Relaxed structures: Fm-3m Pt(111) on P213 RhSi(100)

10 cells of Pt(111) on 3 of RhSi(100), with [1-21] along [010]; the film is strained by +0.9% and −2.9% in the plane and +1.6% along its normal. The learned potential PET-MAD placed the film on the substrate, for up to three pairs of terminations. DFT then relaxed up to 6 Å on each side of the interface, with the rest of the substrate held and the rest of the film rigid, and the same atoms of each slab alone.

The interface (Pt60Rh30Si30), relaxed in r2SCAN+rVV10:
120
Lattice="4.6776 0 0 0 14.0327 0 0 0 38.4" pbc="T T F"
Si 4.167 1.924 7.407
Rh 1.879 2.722 7.425
Si 4.167 6.602 7.407
Rh 1.879 7.4 7.425
Si 4.167 11.28 7.407
Rh 1.879 12.078 7.425
Si 1.928 0.41 8.072
Si 1.928 5.088 8.072
Si 1.928 9.765 8.072
Rh 4.241 4.27 8.206
Rh 4.241 8.947 8.206
Rh 4.241 13.625 8.206
Si 2.773 2.77 9.622
Si 2.773 7.448 9.622
Si 2.773 12.125 9.622
Rh 0.424 1.891 9.676
Rh 0.424 6.569 9.676
Rh 0.424 11.246 9.676
Rh 2.772 0.45 10.514
Si 0.431 4.249 10.48
Rh 2.772 5.128 10.514
Si 0.431 8.927 10.48
Rh 2.772 9.805 10.514
Si 0.431 13.604 10.48
Rh 1.894 2.797 11.948
Rh 1.894 7.474 11.948
Rh 1.894 12.152 11.948
Si 4.239 1.909 11.962
Si 4.239 6.587 11.962
Si 4.239 11.264 11.962
Si 1.901 0.434 12.807
Rh 4.221 4.227 12.836
Si 1.904 5.119 12.819
Rh 4.216 8.889 12.842
Si 1.908 9.777 12.819
Rh 4.225 13.585 12.834
Rh 0.451 11.213 14.241
Rh 0.448 1.891 14.267
Si 2.765 2.792 14.296
Rh 0.471 6.562 14.253
Si 2.767 12.113 14.293
Si 2.78 7.448 14.354
Rh 2.776 0.463 15.143
Si 0.437 4.275 15.134
Si 0.48 8.903 15.134
Si 0.435 13.607 15.119
Rh 2.784 5.164 15.166
Rh 2.795 9.814 15.175
Rh 1.819 12.142 16.549
Si 4.253 1.912 16.647
Rh 1.895 2.792 16.565
Rh 1.88 7.436 16.665
Si 4.202 11.299 16.705
Si 4.245 6.608 17.072
Rh 4.187 4.23 17.37
Si 1.795 5.074 17.442
Rh 4.306 8.992 17.366
Rh 4.235 13.598 17.369
Si 1.887 0.392 17.461
Si 1.96 9.833 17.538
Pt 0.569 1.785 18.925
Pt 3.062 11.553 19.032
Pt 3.018 5.979 19.253
Pt 0.626 7.374 19.367
Pt 2.959 3.103 19.515
Pt 2.953 0.372 19.588
Pt 0.717 4.543 19.637
Pt 2.942 8.744 19.63
Pt 0.674 10.168 19.553
Pt 0.729 12.921 19.592
Pt 4.581 0.323 21.806
Pt 2.198 1.713 21.808
Pt 4.558 3.078 21.786
Pt 2.243 4.519 21.843
Pt 4.544 5.932 21.797
Pt 2.204 7.288 21.79
Pt 2.219 10.161 21.85
Pt 4.528 11.543 21.784
Pt 2.235 12.927 21.83
Pt 4.566 8.716 21.85
Pt 1.472 0.308 24.121
Pt 3.811 1.703 24.108
Pt 1.464 3.102 24.102
Pt 3.811 4.508 24.117
Pt 1.47 5.911 24.111
Pt 3.805 7.309 24.104
Pt 1.473 8.716 24.122
Pt 3.811 10.134 24.115
Pt 1.465 11.534 24.11
Pt 3.806 12.932 24.11
Pt 3.04 0.301 26.393
Pt 0.702 1.704 26.393
Pt 3.04 3.107 26.393
Pt 0.702 4.51 26.393
Pt 3.04 5.914 26.393
Pt 0.702 7.317 26.393
Pt 3.04 8.72 26.393
Pt 0.702 10.123 26.393
Pt 3.04 11.527 26.393
Pt 0.702 12.93 26.393
Pt 4.607 0.299 28.677
Pt 2.268 1.703 28.677
Pt 4.607 3.106 28.677
Pt 2.268 4.509 28.677
Pt 4.607 5.912 28.677
Pt 2.268 7.316 28.677
Pt 4.607 8.719 28.677
Pt 2.268 10.122 28.677
Pt 4.607 11.526 28.677
Pt 2.268 12.929 28.677
Pt 1.491 0.302 31
Pt 3.83 1.705 31
Pt 1.491 3.109 31
Pt 3.83 4.512 31
Pt 1.491 5.915 31
Pt 3.83 7.318 31
Pt 1.491 8.722 31
Pt 3.83 10.125 31
Pt 1.491 11.528 31
Pt 3.83 12.931 31

The strained slab of Fm-3m Pt(111) alone (Pt60), relaxed in r2SCAN+rVV10:
60
Lattice="4.6776 0 0 0 14.0327 0 0 0 25.6" pbc="T T F"
Pt 2.98 0.363 7.089
Pt 0.641 1.767 7.088
Pt 2.98 3.17 7.088
Pt 0.641 4.574 7.088
Pt 2.98 5.977 7.088
Pt 0.641 7.38 7.088
Pt 2.98 8.783 7.088
Pt 0.641 10.186 7.088
Pt 2.98 11.589 7.088
Pt 0.641 12.992 7.089
Pt 4.572 0.349 9.388
Pt 2.233 1.753 9.388
Pt 4.572 3.156 9.388
Pt 2.232 4.559 9.387
Pt 4.571 5.963 9.387
Pt 2.232 7.366 9.387
Pt 4.571 8.769 9.387
Pt 2.232 10.172 9.388
Pt 4.572 11.575 9.388
Pt 2.233 12.979 9.388
Pt 1.49 0.338 11.664
Pt 3.829 1.741 11.664
Pt 1.49 3.145 11.664
Pt 3.829 4.548 11.664
Pt 1.49 5.951 11.664
Pt 3.829 7.354 11.664
Pt 1.49 8.758 11.664
Pt 3.829 10.161 11.664
Pt 1.49 11.565 11.664
Pt 3.829 12.968 11.664
Pt 3.069 0.332 13.942
Pt 0.73 1.736 13.942
Pt 3.069 3.139 13.942
Pt 0.73 4.542 13.942
Pt 3.069 5.945 13.942
Pt 0.73 7.349 13.942
Pt 3.069 8.752 13.942
Pt 0.73 10.155 13.942
Pt 3.069 11.559 13.942
Pt 0.73 12.962 13.942
Pt 4.635 0.331 16.226
Pt 2.296 1.734 16.226
Pt 4.635 3.138 16.226
Pt 2.296 4.541 16.226
Pt 4.635 5.944 16.226
Pt 2.296 7.348 16.226
Pt 4.635 8.751 16.226
Pt 2.296 10.154 16.226
Pt 4.635 11.557 16.226
Pt 2.296 12.961 16.226
Pt 1.52 0.334 18.55
Pt 3.858 1.737 18.55
Pt 1.52 3.14 18.55
Pt 3.858 4.544 18.55
Pt 1.52 5.947 18.55
Pt 3.858 7.35 18.55
Pt 1.52 8.753 18.55
Pt 3.858 10.157 18.55
Pt 1.52 11.56 18.55
Pt 3.858 12.963 18.55
